Relaxed point defects in TiSn7O16 (Immm)

Each is one defect in a periodic cell, named by the atoms that it adds and removes. Nearby atoms may have rearranged, and its site needn't be the most stable one. Unless it was free, the lattice is the bulk crystal's, which may come from another functional.

O in place of one Ti atom (O65Sn28Ti3, charge -2), loosely relaxed in r2SCAN:
96
Lattice="-6.7075 6.7003 0 6.7075 6.7003 0 0 0 -12.691" pbc="T T T"
O -0.013 4.782 -12.683
O 3.273 5.383 -12.671
Ti -0.065 6.671 -12.656
O -1.296 6.744 -11.17
O 1.263 6.753 -11.189
Sn -0.02 3.297 -11.127
O -2.085 3.352 -11.068
O 2.045 3.355 -11.085
Sn -3.407 6.705 -11.111
Sn 3.335 6.726 -11.081
O -2.063 10.114 -11.096
Sn -0.029 10.094 -11.117
O 2.014 10.108 -11.124
O -5.344 6.647 -11.018
O 5.254 6.824 -10.86
Sn 0.023 0.027 -9.6
O 0.043 2.091 -9.469
Sn 3.331 3.37 -9.485
O -0.009 4.669 -9.536
O -3.251 5.397 -9.482
O 3.228 5.398 -9.472
Sn 0.005 6.71 -9.545
O -3.268 8.039 -9.493
O 3.173 8.052 -9.464
O -0.01 8.756 -9.524
Sn 3.321 10.074 -9.486
O -0.018 11.343 -9.505
Sn -0.002 3.377 -7.922
O -5.385 6.702 -7.925
Sn -3.342 6.719 -7.923
O -1.283 6.705 -7.924
O 1.31 6.694 -7.925
Sn 3.373 6.72 -7.911
O 5.408 6.71 -7.919
O -2.08 10.081 -7.851
Sn -0.009 10.059 -7.933
O -2.08 3.336 -7.849
O 2.074 3.355 -7.825
O 2.064 10.084 -7.832
Sn 0.005 0.008 -6.359
Ti -3.335 3.365 -6.358
Ti 3.362 3.361 -6.354
O -3.316 5.352 -6.354
O 0.001 8.739 -6.364
O 0.006 11.364 -6.357
O -0.004 2.047 -6.347
O 0.004 4.657 -6.327
O 3.36 5.362 -6.332
Sn 0.035 6.697 -6.344
O -3.309 8.06 -6.348
O 3.365 8.052 -6.326
O -2.067 10.079 -4.852
O -2.071 3.336 -4.847
Sn -0.001 3.325 -4.759
O 2.072 3.335 -4.84
O -5.354 6.706 -4.809
Sn -3.313 6.703 -4.79
O -1.271 6.68 -4.771
Sn 3.397 6.705 -4.764
Sn 0.011 10.046 -4.803
O 2.087 10.033 -4.839
O 1.334 6.708 -4.739
O 5.448 6.676 -4.715
O -0.053 2.028 -3.178
Sn -3.344 3.353 -3.21
O 0.007 4.63 -3.165
O -3.259 5.387 -3.221
O 3.307 5.395 -3.181
Sn -0.007 6.667 -3.15
O -3.246 8.018 -3.223
O -0.009 8.714 -3.23
Sn -3.348 10.046 -3.22
O 0.038 11.312 -3.223
Sn -6.57 6.679 -3.141
O 3.417 7.987 -3.14
O -5.289 6.72 -1.697
Sn -0.003 3.317 -1.55
O -2.062 3.385 -1.617
O 2.055 3.373 -1.628
O 5.395 6.324 -1.599
Sn -3.347 6.703 -1.589
Sn 3.264 6.667 -1.554
Sn -0.011 9.992 -1.645
O 2.04 10.038 -1.615
O -2.057 10.058 -1.617
O -1.276 6.739 -1.527
O 1.241 6.744 -1.523
O 5.977 6.115 -0.286
O -0.081 11.427 -0.145
O -0.047 2.111 -0.008
Sn 3.326 3.339 -0.004
Sn -3.344 3.358 -0.008
O -3.283 5.389 -0.008
O -3.296 8.023 -0.003
O 3.36 8.011 -0.025
O -0.009 8.783 -0.001

O in place of one Ti atom (O65Sn28Ti3, charge -4), loosely relaxed in r2SCAN:
96
Lattice="-6.7075 6.7003 0 6.7075 6.7003 0 0 0 -12.691" pbc="T T T"
O -0.026 2.108 -12.689
O 3.272 5.409 -12.67
Ti 0.007 6.678 -12.683
O -3.265 8.049 -12.683
Sn -3.312 10.081 -12.666
O -0.633 11.499 -12.263
O -1.286 6.733 -11.162
O 1.263 6.736 -11.165
Sn -0.019 3.296 -11.137
O -2.086 3.385 -11.078
O 2.039 3.384 -11.083
Sn -3.377 6.723 -11.111
Sn 3.348 6.742 -11.103
Sn -0.032 10.028 -11.073
O 2.018 10.1 -11.099
O -5.309 6.673 -10.993
O -2.106 9.954 -10.993
O 5.248 6.983 -10.881
Sn 0.002 0.001 -9.636
O 0.066 2.085 -9.471
Sn 3.29 3.354 -9.458
O -0.012 4.654 -9.528
O -3.252 5.394 -9.475
O 3.263 5.398 -9.483
Sn -0.011 6.685 -9.542
O -3.295 8.021 -9.452
O 3.139 8.054 -9.459
O 0.009 8.729 -9.472
Sn 3.323 10.072 -9.494
O -0.028 11.332 -9.454
O -2.085 3.337 -7.858
Sn -0.016 3.361 -7.925
O -5.411 6.7 -7.921
Sn -3.377 6.702 -7.908
O -1.308 6.697 -7.921
O 1.293 6.676 -7.92
Sn 3.363 6.719 -7.925
O 5.399 6.72 -7.922
Sn -0.02 10.065 -7.907
O 2.057 3.359 -7.809
O -2.093 10.069 -7.828
O 2.06 10.092 -7.832
Ti -3.36 3.359 -6.359
O 3.336 5.362 -6.351
Sn -0.001 0.018 -6.341
O -0.009 2.058 -6.346
O 0.001 4.659 -6.344
O -3.339 5.36 -6.34
Sn -0.003 6.696 -6.343
O -3.323 8.061 -6.342
O 3.339 8.059 -6.349
O -0.01 8.742 -6.346
Ti -3.338 10.063 -6.33
O 0.002 11.37 -6.347
O -2.061 3.364 -4.877
O -2.062 10.105 -4.857
O 2.092 10.06 -4.867
O 2.082 3.33 -4.836
Sn 0.012 3.355 -4.765
O -5.398 6.73 -4.767
Sn -3.362 6.718 -4.77
O -1.292 6.663 -4.764
O 1.311 6.704 -4.773
Sn 3.379 6.702 -4.777
O 5.412 6.688 -4.761
Sn 0.019 10.063 -4.786
O -0.068 2.08 -3.22
Sn -3.303 3.355 -3.231
Sn 3.373 3.369 -3.197
O 0.031 4.651 -3.163
O -3.282 5.398 -3.208
O 3.245 5.392 -3.212
O 3.292 8.023 -3.236
O -3.132 8.053 -3.241
O 0.001 8.729 -3.221
O 0.049 11.33 -3.243
Sn 0.016 6.683 -3.146
Sn 0.006 13.391 -3.038
O -5.233 7.017 -1.809
O 5.305 6.686 -1.695
O 2.106 9.954 -1.677
Sn 0.024 3.288 -1.554
O -2.036 3.398 -1.617
O 2.088 3.378 -1.601
Sn -3.334 6.747 -1.588
Sn 3.373 6.725 -1.581
Sn 0.034 10.022 -1.616
O -2.02 10.083 -1.608
O -1.258 6.737 -1.53
O 1.287 6.739 -1.524
O 0.535 11.581 -0.486
Sn -3.368 3.381 -0.023
O 0 4.781 -0.002
O -3.281 5.411 -0.022
O 3.278 8.05 -0.001
O 0.003 8.737 0.001

O in place of one Ti atom (O65Sn28Ti3, charge -1, atomic moments summing to 0.9 μB), loosely relaxed in r2SCAN:
96
Lattice="-6.7075 6.7003 0 6.7075 6.7003 0 0 0 -12.691" pbc="T T T"
O -0.021 4.783 -12.687
O 3.303 5.386 -12.678
Ti -0.093 6.659 -12.661
O -0.019 8.818 -12.689
O -1.304 6.745 -11.172
O 1.242 6.757 -11.184
Sn -0.018 3.3 -11.135
O -2.084 3.359 -11.077
O 2.045 3.366 -11.087
O -5.363 6.638 -11.053
Sn -3.415 6.707 -11.111
Sn 3.288 6.713 -11.092
O -2.062 10.103 -11.092
Sn -0.031 10.052 -11.079
O 2.01 10.101 -11.114
O 5.27 6.721 -10.963
Sn -6.664 6.71 -9.603
O 0 2.068 -9.49
Sn -3.377 3.376 -9.486
Sn 3.333 3.367 -9.483
O -0.008 4.651 -9.537
O -3.264 5.402 -9.487
O 3.253 5.403 -9.483
Sn -0.013 6.688 -9.538
O -3.283 8.033 -9.497
O 3.261 8.035 -9.489
O -0.013 8.735 -9.502
O -0.019 11.333 -9.5
O 5.414 6.699 -7.955
Sn -0.005 3.362 -7.925
O -5.381 6.701 -7.936
Sn -3.338 6.718 -7.919
O -1.284 6.695 -7.918
O 1.315 6.699 -7.935
Sn 3.373 6.715 -7.905
Sn -0.007 10.048 -7.919
O -2.081 3.339 -7.848
O 2.069 3.352 -7.835
O -2.081 10.078 -7.849
O 2.067 10.063 -7.842
Ti -3.336 3.366 -6.355
Ti 3.359 3.359 -6.353
O -3.326 5.349 -6.353
Sn -6.699 6.705 -6.375
O 0.003 8.732 -6.353
O 0.007 11.364 -6.355
O -0.006 2.04 -6.349
O 0.008 4.653 -6.335
O 3.366 5.363 -6.33
Sn 0.042 6.69 -6.342
O 3.372 8.049 -6.327
O -3.315 8.062 -6.349
O -2.071 10.076 -4.851
O -2.074 3.34 -4.845
Sn -0.003 3.33 -4.764
O 2.07 3.349 -4.833
O -5.353 6.703 -4.817
Sn -3.311 6.706 -4.794
O -1.27 6.679 -4.77
Sn 3.398 6.709 -4.76
Sn 0.006 10.049 -4.798
O 2.081 10.035 -4.831
O 1.34 6.695 -4.729
O 5.449 6.682 -4.728
O -0.058 2.026 -3.181
Sn -3.346 3.362 -3.207
O 0.001 4.629 -3.162
O -3.271 5.398 -3.214
O 3.374 5.411 -3.154
Sn -6.577 6.685 -3.177
Sn -0.01 6.667 -3.152
O -3.269 8.019 -3.217
O -0.008 8.715 -3.228
Sn -3.35 10.052 -3.217
O 0.005 11.326 -3.212
O 3.427 7.993 -3.128
O -5.311 6.714 -1.704
Sn -0.018 9.993 -1.65
Sn -0.007 3.314 -1.555
O -2.068 3.387 -1.611
O 2.052 3.388 -1.626
Sn -3.354 6.71 -1.59
O -2.058 10.049 -1.614
O 2.026 10.062 -1.609
O 5.455 6.393 -1.479
O -1.282 6.747 -1.525
Sn 3.243 6.683 -1.546
O 1.229 6.751 -1.518
O -0.475 12.906 -0.29
O -0.185 11.462 -0.112
O -0.044 2.104 -0.01
Sn 3.328 3.336 -0.005
Sn -3.352 3.368 -0.006
O -3.306 5.396 -0.011
O -3.312 8.021 -0.004
O 3.348 8.016 -0.014

O in place of one Ti atom (O65Sn28Ti3, charge -3, atomic moments summing to 0.9 μB), loosely relaxed in r2SCAN:
96
Lattice="-6.7075 6.7003 0 6.7075 6.7003 0 0 0 -12.691" pbc="T T T"
Sn 3.36 3.377 -12.676
O 3.268 5.406 -12.677
O -0.55 11.603 -12.259
O -1.279 6.755 -11.172
O 1.261 6.758 -11.167
Sn -0.014 3.297 -11.136
O -2.08 3.372 -11.08
O 2.048 3.378 -11.074
Sn -3.373 6.726 -11.11
Sn 3.344 6.735 -11.105
O 2.019 10.111 -11.095
O -5.308 6.674 -10.992
O 5.284 6.814 -10.96
O -2.075 10.01 -11.036
Sn -0.019 10.008 -11.034
Sn -6.699 6.702 -9.625
O 0.014 2.074 -9.482
Sn -3.369 3.379 -9.488
Sn 3.318 3.364 -9.464
O -0.013 4.646 -9.532
O -3.24 5.402 -9.479
O 3.257 5.4 -9.486
Sn -0.013 6.676 -9.542
O -3.274 8.032 -9.465
O 3.216 8.051 -9.477
O 0.004 8.72 -9.458
O -0.023 11.325 -9.455
Sn -0.012 3.351 -7.924
O -5.405 6.702 -7.925
Sn -3.369 6.712 -7.91
O -1.305 6.696 -7.921
O 1.296 6.683 -7.928
Sn 3.364 6.719 -7.923
O 5.403 6.715 -7.931
Sn -0.012 10.061 -7.898
O -2.081 3.344 -7.849
O 2.061 3.351 -7.825
O -2.086 10.071 -7.83
O 2.067 10.086 -7.839
Ti -3.355 3.365 -6.355
O 3.338 5.363 -6.35
O 3.334 8.061 -6.35
Sn -0.001 0.018 -6.345
O -0.002 2.053 -6.345
Ti 3.355 3.365 -6.336
O 0 4.657 -6.346
O -3.342 5.362 -6.341
Sn -0.001 6.692 -6.345
O -3.333 8.062 -6.34
O -0.002 8.739 -6.345
O 0 11.372 -6.345
O -2.062 3.354 -4.865
O -2.067 10.088 -4.852
O 2.086 10.069 -4.86
O 2.08 3.343 -4.841
Sn 0.011 3.353 -4.767
O -5.404 6.717 -4.76
Sn -3.365 6.719 -4.769
O -1.298 6.68 -4.762
O 1.304 6.698 -4.77
Sn 3.368 6.712 -4.779
O 5.404 6.699 -4.765
Sn 0.012 10.061 -4.791
O -0.018 2.075 -3.21
Sn -3.32 3.364 -3.226
Sn 3.368 3.378 -3.202
O 0.015 4.646 -3.159
O -3.263 5.401 -3.204
O 3.237 5.401 -3.211
O 3.275 8.032 -3.225
O -3.214 8.05 -3.215
O -0.005 8.72 -3.231
O 0.026 11.326 -3.235
Sn 0.012 6.676 -3.148
Sn 6.698 6.702 -3.066
O 5.307 6.671 -1.699
O -5.285 6.824 -1.732
Sn 0.019 10.012 -1.655
O 2.075 10.007 -1.652
Sn 0.014 3.297 -1.555
O -2.048 3.381 -1.618
O 2.079 3.369 -1.609
Sn -3.344 6.735 -1.584
Sn 3.373 6.726 -1.58
O -2.019 10.111 -1.598
O -1.261 6.756 -1.523
O 1.279 6.756 -1.518
O 0.552 11.621 -0.444
O -0.004 2.114 0
Sn -3.357 3.376 -0.014
O 0.001 4.79 0
O -3.27 5.406 -0.014
Ti 0.001 6.671 0
O -3.282 8.049 0
O 3.284 8.049 0.001
O 0 8.815 0

O in place of one Ti atom (O65Sn28Ti3, charge +1, atomic moments summing to 0.8 μB), loosely relaxed in r2SCAN:
96
Lattice="-6.7075 6.7003 0 6.7075 6.7003 0 0 0 -12.691" pbc="T T T"
O -3.365 5.414 -12.689
O 3.322 5.41 -12.678
O -3.356 8.025 -12.682
O -0.043 2.079 -12.626
O -1.28 6.738 -11.17
O 1.217 6.759 -11.19
O -2.09 3.391 -11.073
Sn -0.017 3.365 -11.114
O 2.056 3.397 -11.079
O -5.395 6.646 -11.091
Sn -3.319 6.727 -11.114
Sn 3.225 6.746 -11.104
Sn -0.026 10.011 -11.071
O -2.046 10.09 -11.101
O 2.006 10.092 -11.123
O 5.271 6.489 -10.932
Sn 0.03 0.031 -9.5
O -0.002 2.063 -9.511
Sn 3.35 3.369 -9.483
O -0.004 4.661 -9.52
O -3.381 5.425 -9.516
O 3.359 5.431 -9.518
Sn -0.016 6.701 -9.53
O -3.315 8.026 -9.512
O 3.279 8.036 -9.508
O -0.014 8.747 -9.489
Sn 3.321 10.077 -9.48
O 0.033 11.366 -9.532
O 1.317 6.688 -7.952
O -2.082 3.356 -7.864
Sn -0.003 3.368 -7.912
O 2.078 3.369 -7.856
O -5.384 6.718 -7.92
Sn -3.337 6.727 -7.906
O -1.294 6.682 -7.929
Sn 3.364 6.736 -7.9
O 5.406 6.703 -7.932
O -2.071 10.088 -7.862
Sn 0.001 10.064 -7.915
O 2.07 10.064 -7.844
O -3.336 5.356 -6.356
O 0.004 8.729 -6.364
O 0.009 11.369 -6.355
Sn 0 0.01 -6.347
O -0.007 2.044 -6.345
Ti -3.338 3.368 -6.341
Ti 3.363 3.37 -6.345
O 0.009 4.658 -6.333
O 3.368 5.371 -6.341
Sn 0.038 6.689 -6.345
O -3.32 8.069 -6.349
O 3.371 8.056 -6.325
Sn -0.003 3.339 -4.759
O -2.075 3.353 -4.836
O 2.072 3.359 -4.833
O -5.351 6.703 -4.814
Sn -3.311 6.705 -4.79
O -1.276 6.674 -4.772
Sn 3.387 6.706 -4.761
Sn 0.008 10.034 -4.806
O 2.087 10.033 -4.832
O -2.073 10.071 -4.85
O 1.335 6.685 -4.73
O 5.439 6.679 -4.72
O -0.067 2.016 -3.173
Sn -3.344 3.363 -3.202
Sn 3.351 3.351 -3.215
O -3.297 5.401 -3.194
Sn -0.014 6.645 -3.16
Sn -6.575 6.671 -3.203
O -3.302 8.015 -3.207
O -0.005 8.692 -3.244
O 0.02 11.312 -3.209
O 0.001 4.616 -3.143
O 3.376 5.412 -3.147
O 3.436 7.992 -3.121
O -5.35 6.778 -1.677
Sn -0.02 9.948 -1.679
O -2.061 3.38 -1.588
O 2.049 3.377 -1.607
Sn -3.363 6.718 -1.591
Sn 3.242 6.688 -1.558
O -2.061 10.04 -1.61
O 2.026 10.061 -1.598
Sn 0 3.277 -1.543
O 5.49 6.367 -1.503
O -1.293 6.747 -1.519
O 1.226 6.756 -1.505
O -0.4 12.856 -0.401
O -0.206 11.494 -0.168
Sn -3.359 3.378 -0.004
Sn 3.333 3.355 -0.004
O -0.017 4.762 -0.008
Ti -0.066 6.652 -0.011
O 3.409 8.013 -0.009
O -0.016 8.813 -0.006

O in place of one Sn atom (O65Sn27Ti4, charge -2), loosely relaxed in r2SCAN:
96
Lattice="-6.7075 6.7003 0 6.7075 6.7003 0 0 0 -12.691" pbc="T T T"
O 0.001 4.714 -12.667
O 0.007 8.716 -12.688
Ti -0.01 0.036 -12.537
O -5.301 6.728 -11.467
O 5.371 6.693 -11.331
O 1.294 6.742 -11.197
O -1.27 6.756 -11.171
O -2.054 3.344 -11.093
Sn 0.013 3.294 -11.084
O 2.085 3.351 -11.112
Sn -3.346 6.72 -11.141
Sn 3.401 6.712 -11.114
O -2.012 10.118 -11.058
Sn 0.028 10.105 -11.141
O 2.058 10.106 -11.099
Sn 0.031 6.735 -9.571
O 0.056 2.089 -9.505
Sn -3.344 3.342 -9.49
Sn 3.343 3.363 -9.486
O -0.003 4.713 -9.52
O -3.289 5.392 -9.535
O 3.282 5.403 -9.517
O -3.369 8.005 -9.508
O 3.272 8.017 -9.523
O 0.001 8.83 -9.518
O 0.183 11.415 -9.383
O -6.063 6.153 -9.216
Sn -0.014 3.305 -7.965
O -1.284 6.765 -7.955
O -5.432 6.344 -7.945
Sn -3.309 6.676 -7.946
O 1.296 6.748 -7.931
Sn 3.343 6.712 -7.916
Sn -0.007 10.026 -7.85
O -2.071 10.055 -7.854
O -2.102 3.345 -7.833
O 2.09 3.381 -7.841
O 5.277 6.709 -7.81
O 2.069 10.037 -7.841
O 0.047 2.02 -6.353
Ti 3.307 3.385 -6.351
O -0.018 4.637 -6.373
O -3.339 5.353 -6.363
Sn 6.556 6.688 -6.353
O -3.441 8.027 -6.398
O 3.263 5.34 -6.308
Sn -0.01 6.669 -6.345
O 3.259 8.067 -6.299
O -0.001 8.713 -6.301
Ti 3.329 10.024 -6.347
O -0.039 11.339 -6.298
O -2.08 3.334 -4.842
Sn -0.013 3.335 -4.783
O 2.061 3.339 -4.836
O -5.463 6.681 -4.79
Sn -3.41 6.704 -4.805
O -1.34 6.704 -4.767
Sn 3.308 6.705 -4.755
O -2.094 10.03 -4.839
O 2.057 10.087 -4.828
O 1.265 6.677 -4.737
O 5.344 6.711 -4.694
Sn -0.021 10.044 -4.739
O 0.007 2.066 -3.185
Sn -3.359 3.369 -3.211
Sn 3.342 3.355 -3.207
O -0.011 4.653 -3.186
O -3.345 5.412 -3.201
O 3.302 5.398 -3.171
O -3.358 8.01 -3.207
O 3.283 8.023 -3.175
O -0.002 8.742 -3.159
O -0.017 11.346 -3.172
Sn -0.009 0.009 -3.116
Sn -0.041 6.695 -3.14
O -2.044 3.348 -1.626
O 2.054 3.344 -1.601
Sn 0.006 3.362 -1.564
O -5.416 6.712 -1.568
Sn -3.389 6.717 -1.586
Sn 3.375 6.719 -1.573
O 5.406 6.718 -1.551
O -2.045 10.077 -1.62
Sn 0.007 10.063 -1.562
O 2.056 10.092 -1.604
O -1.292 6.708 -1.522
O 1.266 6.702 -1.521
O -0.017 2.054 -0.021
Sn -3.329 3.368 -0.009
O -3.243 5.392 -0.032
O 3.285 5.395 -0.018
Ti 0.017 6.689 -0.01
O 3.286 8.042 -0.014
O -3.238 8.053 -0.032
Sn -3.325 10.075 -0.003
O -0.007 11.384 -0.015

O in place of one Sn atom (O65Sn27Ti4, charge -4), loosely relaxed in r2SCAN:
96
Lattice="-6.7075 6.7003 0 6.7075 6.7003 0 0 0 -12.691" pbc="T T T"
Sn -3.344 3.388 -12.688
O 3.397 5.402 -12.686
Ti -6.598 6.7 -12.625
Ti -0.133 6.699 -12.631
O -5.243 7.456 -11.628
O -1.165 6.683 -11.205
O -2.028 3.267 -11.081
Sn 0.01 3.314 -11.15
O 2.047 3.45 -11.11
O 1.344 6.696 -11.123
Sn 3.37 6.717 -11.107
O 5.447 6.729 -11.138
Sn 0.008 10.029 -11.118
O 2.042 9.958 -11.073
O -2.023 10.137 -11.08
O -5.408 6.192 -10.945
Sn -0.016 6.666 -9.564
O 0.039 2.013 -9.508
Sn -3.339 3.369 -9.489
O -0.007 4.609 -9.51
O 3.4 5.387 -9.487
Sn 6.661 6.662 -9.47
O 3.39 8.004 -9.472
O -0.007 8.722 -9.5
Sn -3.348 10.015 -9.501
O -0.044 11.302 -9.463
O -3.255 5.294 -9.384
O -3.375 8.08 -9.418
Sn -3.348 6.698 -8.031
Sn 0.013 3.323 -7.926
O -5.422 6.665 -7.896
O -1.275 6.706 -7.922
O 1.299 6.674 -7.935
Sn 3.335 6.687 -7.897
O 5.388 6.695 -7.874
Sn 0 10.004 -7.906
O -2.046 3.261 -7.796
O 2.068 3.408 -7.816
O 2.066 9.986 -7.811
O -2.063 10.076 -7.8
Ti -3.342 3.378 -6.366
Ti -3.348 10.01 -6.363
O 0.033 2.019 -6.337
O -0.01 4.642 -6.345
O -3.342 5.346 -6.338
O 3.356 5.351 -6.325
Sn -6.679 6.678 -6.308
Sn -0.006 6.677 -6.34
O -3.354 8.038 -6.341
O 3.345 8.031 -6.33
O -0.003 8.717 -6.32
O 0.012 11.341 -6.333
O -2.067 3.338 -4.838
Sn 0.005 3.336 -4.772
O 2.075 3.35 -4.834
Sn -3.332 6.7 -4.763
O 1.31 6.696 -4.758
Sn 3.366 6.699 -4.774
Sn 0.003 10.043 -4.758
O 2.073 10.038 -4.838
O -2.067 10.051 -4.836
O -5.39 6.698 -4.726
O -1.282 6.692 -4.735
O 5.422 6.694 -4.736
O 0.025 2.055 -3.188
Sn -3.362 3.373 -3.208
O -0.001 4.654 -3.208
O -3.354 5.41 -3.173
O 3.354 5.402 -3.2
O -3.336 8 -3.176
O 3.374 8.011 -3.201
O -0.026 8.746 -3.179
Sn -3.351 10.039 -3.202
O 0.052 11.354 -3.191
Sn 0.002 0.005 -3.107
Sn 0.05 6.7 -3.116
O -2.047 3.321 -1.654
O -2.018 10.213 -1.663
Sn -0.01 3.386 -1.585
O 2.038 3.415 -1.622
Sn 3.378 6.713 -1.574
O 2.036 9.967 -1.631
Sn 0.005 10.056 -1.567
O -1.235 6.648 -1.547
O -5.428 6.712 -1.539
Sn -3.342 6.703 -1.452
O 1.336 6.701 -1.541
O 5.433 6.701 -1.525
O -3.091 8.146 -0.174
O -0.124 2.053 -0.076
O -3.375 5.321 -0.075
O 0.003 4.696 -0.004
O 3.38 8.032 0
O -0.001 8.708 -0.014
Sn -3.32 10.053 -0.009
O 0.016 11.372 -0.004

O in place of one Sn atom (O65Sn27Ti4, charge -1, atomic moments summing to 0.9 μB), loosely relaxed in r2SCAN:
96
Lattice="-6.7075 6.7003 0 6.7075 6.7003 0 0 0 -12.691" pbc="T T T"
O 0.003 4.705 -12.665
Ti -0.028 0.028 -12.536
O -5.319 6.695 -11.354
O 5.375 6.694 -11.337
O 1.293 6.746 -11.195
O -1.259 6.76 -11.171
Sn 0.026 10.055 -11.179
Sn 0.012 3.295 -11.078
O -2.057 3.355 -11.098
O 2.084 3.359 -11.103
Sn -3.316 6.716 -11.133
Sn 3.383 6.717 -11.115
O -2.008 10.105 -11.066
O 2.05 10.107 -11.087
Sn 0.041 6.729 -9.569
O 0.034 2.08 -9.504
Sn -3.334 3.343 -9.488
Sn 3.353 3.37 -9.486
O -0.002 4.709 -9.518
O -3.306 5.398 -9.528
O 3.316 5.412 -9.519
O -3.36 8.01 -9.509
O 3.294 8.016 -9.522
O 0.007 8.846 -9.521
O 0.149 11.465 -9.403
O 0.484 12.881 -9.235
Sn -0.008 3.304 -7.965
O -5.481 6.361 -8.039
O -1.267 6.769 -7.956
Sn -3.283 6.691 -7.95
Sn 3.354 6.715 -7.915
O 1.307 6.752 -7.936
O 2.063 10.046 -7.856
O -2.056 10.064 -7.859
O -2.1 3.353 -7.829
O 2.096 3.386 -7.847
O 5.307 6.701 -7.818
Sn 0.001 10.011 -7.841
O 0.049 2.015 -6.353
O -0.01 4.633 -6.375
O -3.382 5.367 -6.385
O -3.45 8.029 -6.408
Ti 3.31 3.393 -6.349
O 3.285 5.35 -6.315
Sn 0.003 6.663 -6.343
Sn 6.556 6.689 -6.32
O 3.283 8.064 -6.309
O 0.006 8.708 -6.296
Ti 3.334 10.028 -6.345
O -0.02 11.345 -6.306
O -2.081 3.349 -4.851
Sn -0.008 3.337 -4.781
O 2.068 3.347 -4.839
O -5.46 6.683 -4.783
Sn -3.407 6.708 -4.81
O -1.34 6.694 -4.776
Sn 3.308 6.708 -4.753
O -2.089 10.03 -4.846
O 2.063 10.078 -4.83
O 1.27 6.675 -4.735
O 5.345 6.711 -4.682
Sn -0.015 10.042 -4.739
O 0.004 2.063 -3.183
Sn -3.354 3.37 -3.209
Sn 3.349 3.356 -3.206
O -0.014 4.649 -3.183
O -3.352 5.412 -3.205
O 3.316 5.4 -3.168
O -3.362 8.01 -3.208
O 3.297 8.024 -3.172
O -0.006 8.737 -3.162
O -0.017 11.349 -3.174
Sn -0.004 0.009 -3.101
Sn -0.045 6.691 -3.143
O -2.043 3.354 -1.616
Sn 0.007 3.353 -1.562
O 2.054 3.351 -1.602
Sn -3.388 6.715 -1.592
Sn 3.375 6.718 -1.571
O -2.046 10.065 -1.611
Sn 0.006 10.063 -1.572
O 2.055 10.089 -1.605
O -5.416 6.707 -1.542
O -1.297 6.7 -1.517
O 1.268 6.691 -1.524
O 5.413 6.715 -1.53
O 0.006 2.036 -0.01
Sn -3.339 3.371 -0.008
Sn 3.371 3.376 -0.002
O -3.277 5.399 -0.022
O 3.3 5.399 -0.01
Ti 0.022 6.671 -0.023
O -3.29 8.043 -0.019
O 3.296 8.042 -0.01
O 0.01 8.7 -0.023
O 0.002 11.383 -0.011

O in place of one Sn atom (O65Sn27Ti4, charge -3, atomic moments summing to 0.9 μB), loosely relaxed in r2SCAN:
96
Lattice="-6.7075 6.7003 0 6.7075 6.7003 0 0 0 -12.691" pbc="T T T"
Sn -3.348 3.384 -12.688
Sn 3.36 3.371 -12.682
O 3.408 5.408 -12.683
Ti -6.621 6.699 -12.69
O 3.392 8.028 -12.689
Ti -0.116 6.698 -12.62
O -5.1 7.496 -11.706
O -1.162 6.69 -11.205
O 5.481 6.725 -11.151
O -2.037 3.279 -11.081
Sn -0.01 3.351 -11.137
O 2.037 3.456 -11.103
O 1.347 6.699 -11.124
Sn 3.379 6.723 -11.101
Sn 0.005 10.033 -11.122
O 2.038 9.963 -11.081
O -2.031 10.122 -11.093
O -5.371 6.298 -11.024
Sn -0.013 6.682 -9.557
O 0.052 2.023 -9.52
Sn -3.346 3.38 -9.486
O -0.01 4.623 -9.502
O 3.413 5.391 -9.492
Sn 6.661 6.681 -9.467
O 3.403 8.009 -9.477
O -0.014 8.741 -9.502
Sn -3.348 10.02 -9.49
O -0.009 11.333 -9.491
O -3.31 5.309 -9.408
O -3.381 8.085 -9.425
Sn -3.341 6.7 -8.037
Sn 0.015 3.331 -7.919
O -5.422 6.677 -7.909
O -1.273 6.702 -7.922
O 1.303 6.685 -7.936
Sn 3.337 6.693 -7.894
O 5.39 6.697 -7.877
Sn 0.007 10.023 -7.91
O -2.045 3.27 -7.804
O 2.071 3.411 -7.81
O 2.068 9.981 -7.812
O -2.055 10.089 -7.803
Ti -3.339 3.372 -6.365
Ti -3.343 10.011 -6.36
O 0.034 2.023 -6.334
O -0.004 4.647 -6.338
O -3.343 5.343 -6.346
O 3.357 5.346 -6.325
Sn -6.676 6.684 -6.313
Sn -0.002 6.683 -6.335
O -3.351 8.038 -6.345
O 3.351 8.026 -6.32
O -0.005 8.722 -6.327
O 0.017 11.346 -6.332
O -2.063 3.336 -4.837
Sn 0.008 3.341 -4.767
O 2.079 3.345 -4.821
Sn -3.33 6.693 -4.775
Sn 3.365 6.68 -4.769
O -2.068 10.042 -4.824
Sn 0.004 10.039 -4.76
O 2.074 10.033 -4.833
O -5.387 6.692 -4.728
O -1.282 6.691 -4.73
O 1.313 6.69 -4.745
O 5.421 6.689 -4.742
O 0.019 2.048 -3.18
O -0.003 4.652 -3.191
O -3.352 5.389 -3.187
O 3.384 5.385 -3.174
O -3.343 7.98 -3.161
O 3.394 7.992 -3.193
O -0.02 8.743 -3.178
Sn -3.351 10.023 -3.194
Sn 3.353 10.048 -3.212
O 0.016 11.346 -3.177
Sn 0.041 6.699 -3.112
Sn 6.703 6.698 -3.131
O -2.046 3.316 -1.644
Sn -0.014 3.374 -1.579
O 2.037 3.399 -1.606
O -5.433 6.706 -1.552
Sn 3.365 6.713 -1.569
Sn 0.008 10.039 -1.567
O 2.039 9.96 -1.632
O -2.036 10.093 -1.611
Sn -3.34 6.651 -1.495
O -1.255 6.693 -1.529
O 1.326 6.701 -1.534
O 5.449 6.689 -1.506
O -3.392 5.321 -0.076
O -3.265 8.086 -0.099
O -0.122 2.037 -0.044
O -0.001 4.695 -0.01
O -0.011 8.711 -0.006
O 0.017 11.387 -0.013
